Relaxed structures: R-3 CaSnO3(10-14) on F-43m ZnSe(110)

1 cell of CaSnO3(10-14) on 2 of ZnSe(110), with [1-210] along [001]; the film is strained by +2.6% and −1.9% in the plane and −0.2% along its normal. The learned potential PET-MAD placed the film on the substrate, for up to three pairs of terminations. DFT then relaxed up to 6 Å on each side of the interface, with the rest of the substrate held and the rest of the film rigid, and the same atoms of each slab alone.

The interface (14 Ca, 42 O, 20 Se, 14 Sn and 20 Zn atoms), relaxed in r2SCAN+rVV10:
110
Lattice="0 5.6447 0 -7.9828 0 0 0 0 53.76" pbc="T T F"
Se -3.995 4.357 7.029
Se -0.003 4.357 7.029
Zn -5.992 3.236 7.662
Zn -2 3.236 7.662
Zn -3.991 5.633 9.098
Zn 0.001 5.633 9.098
Se -5.988 1.408 9.2
Se -1.996 1.408 9.2
Zn -5.986 2.833 11.198
Zn -1.994 2.833 11.198
Se -3.991 4.252 11.154
Se 0 4.252 11.154
Zn -3.991 0 13.168
Zn 0 0 13.168
Se -5.987 1.411 13.168
Se -1.996 1.411 13.168
Zn -5.987 2.822 15.163
Zn -1.996 2.822 15.163
Se -3.991 4.234 15.163
Se 0 4.234 15.163
Zn -3.991 0 17.159
Zn 0 0 17.159
Se -5.987 1.411 17.159
Se -1.996 1.411 17.159
Zn -5.987 2.822 19.155
Zn -1.996 2.822 19.155
Se -3.991 4.234 19.155
Se 0 4.234 19.155
Zn -3.959 0.047 21.118
Se -6.005 1.38 21.119
Se -1.975 1.443 21.179
Zn -0.033 5.612 21.164
Zn -5.968 2.885 23.019
Se -3.959 4.236 23.073
Se -0.027 4.225 23.177
Zn -2.03 2.733 23.275
Zn -7.825 0.233 24.978
Se -5.821 1.657 25.077
Zn -4.13 5.465 25.12
Se -2.061 1.31 25.299
O -7.292 4.951 26.61
O -4.206 4.373 26.809
Sn -5.998 3.459 27.352
Ca -1.696 3.573 27.441
O -7.806 2.463 27.517
Ca -3.56 0.631 28.008
Sn -7.339 0.634 28.195
O -5.472 1.714 28.374
O -1.302 5.583 28.463
O -6.269 4.674 29.026
O -2.498 2.365 29.358
O -7.646 1.256 30.183
O -3.451 5.324 30.166
Sn -1.589 0.643 30.406
Ca -5.418 0.68 30.658
Ca -7.172 3.456 30.771
Sn -3.023 3.477 31.016
O -4.925 2.799 31.342
O -1.185 4.458 31.295
O -2.087 1.808 31.989
O -6.205 5.117 32.373
O -3.35 4.147 33.024
O -7.104 2.461 33.097
Sn -5.254 3.461 33.336
Ca -1.109 3.479 33.539
Ca -2.849 0.626 33.797
Sn -6.687 0.642 34
O -4.838 1.641 34.24
O -0.609 5.602 34.312
O -5.738 4.63 34.962
O -1.872 2.294 35.346
O -7 1.325 35.997
O -2.771 5.283 36.07
Sn -0.921 0.639 36.309
Ca -4.759 0.656 36.512
Ca -6.5 3.448 36.77
Sn -2.354 3.464 36.973
O -0.505 4.463 37.213
O -4.259 2.78 37.285
O -1.405 1.808 37.935
O -5.523 5.117 38.319
O -6.422 2.461 39.043
O -2.668 4.147 38.969
Sn -4.572 3.461 39.281
Ca -0.427 3.479 39.485
Ca -2.167 0.626 39.743
Sn -6.005 0.642 39.946
O -4.156 1.641 40.186
O -7.91 5.602 40.258
O -5.056 4.63 40.908
O -1.19 2.294 41.292
O -6.319 1.318 41.928
O -2.075 5.274 42.042
Sn -0.234 0.636 42.261
Ca -4.066 0.655 42.446
Ca -5.794 3.425 42.671
Sn -1.667 3.447 42.943
O -3.558 2.766 43.23
O -7.797 4.448 43.163
O -0.738 1.796 43.893
O -4.876 5.052 44.126
O -5.775 2.411 44.915
O -1.948 4.085 45.005
Sn -3.934 3.423 45.236
Ca -7.571 3.657 45.366
Ca -1.54 0.589 45.643
Sn -5.355 0.549 45.763
O -3.54 1.588 46.041
O -7.298 0.147 46.12
O -4.558 4.593 46.733

The strained slab of R-3 CaSnO3(10-14) alone (14 Ca, 42 O and 14 Sn atoms), relaxed in r2SCAN+rVV10:
70
Lattice="0 5.6447 0 -7.9828 0 0 0 0 33.6" pbc="T T F"
O -6.705 5.156 6.719
O -3.969 3.961 7.334
O -7.714 2.524 7.409
Sn -5.908 3.561 7.69
Ca -1.737 3.515 7.789
Ca -3.691 0.453 8.077
Sn -7.321 0.689 8.212
O -1.325 0.023 8.435
O -5.483 1.702 8.53
O -6.379 4.698 9.32
O -2.535 2.316 9.55
O -7.703 1.341 10.212
O -3.461 5.307 10.28
Sn -1.61 0.664 10.495
Ca -5.461 0.685 10.777
Ca -7.193 3.451 11.004
Sn -3.038 3.475 11.183
O -1.201 4.482 11.394
O -4.933 2.793 11.513
O -2.085 1.814 12.148
O -6.202 5.123 12.532
O -3.347 4.154 13.182
O -7.101 2.467 13.256
Sn -5.251 3.467 13.494
Ca -1.106 3.485 13.697
Ca -2.847 0.632 13.956
Sn -6.684 0.648 14.159
O -4.835 1.647 14.399
O -0.606 5.609 14.471
O -5.735 4.636 15.12
O -1.87 2.3 15.505
O -6.998 1.331 16.155
O -2.769 5.29 16.228
Sn -0.919 0.645 16.467
Ca -4.757 0.663 16.67
Ca -6.497 3.454 16.929
Sn -2.352 3.471 17.132
O -4.257 2.786 17.444
O -0.502 4.47 17.372
O -1.403 1.814 18.093
O -5.52 5.123 18.478
O -2.665 4.154 19.128
O -6.419 2.467 19.201
Sn -4.569 3.467 19.44
Ca -0.424 3.485 19.643
Ca -2.165 0.632 19.902
Sn -6.002 0.648 20.105
O -4.153 1.647 20.344
O -7.907 5.609 20.416
O -5.053 4.636 21.066
O -1.188 2.3 21.451
O -6.316 1.324 22.087
O -2.072 5.28 22.2
Sn -0.231 0.642 22.42
Ca -4.063 0.662 22.605
Ca -5.791 3.432 22.829
Sn -1.664 3.454 23.102
O -7.794 4.455 23.322
O -3.556 2.772 23.388
O -0.735 1.802 24.051
O -4.873 5.058 24.285
O -5.772 2.418 25.073
O -1.945 4.091 25.163
Sn -3.931 3.43 25.395
Ca -7.568 3.663 25.524
Ca -1.538 0.596 25.802
Sn -5.353 0.556 25.921
O -3.538 1.595 26.2
O -7.296 0.153 26.279
O -4.555 4.6 26.892
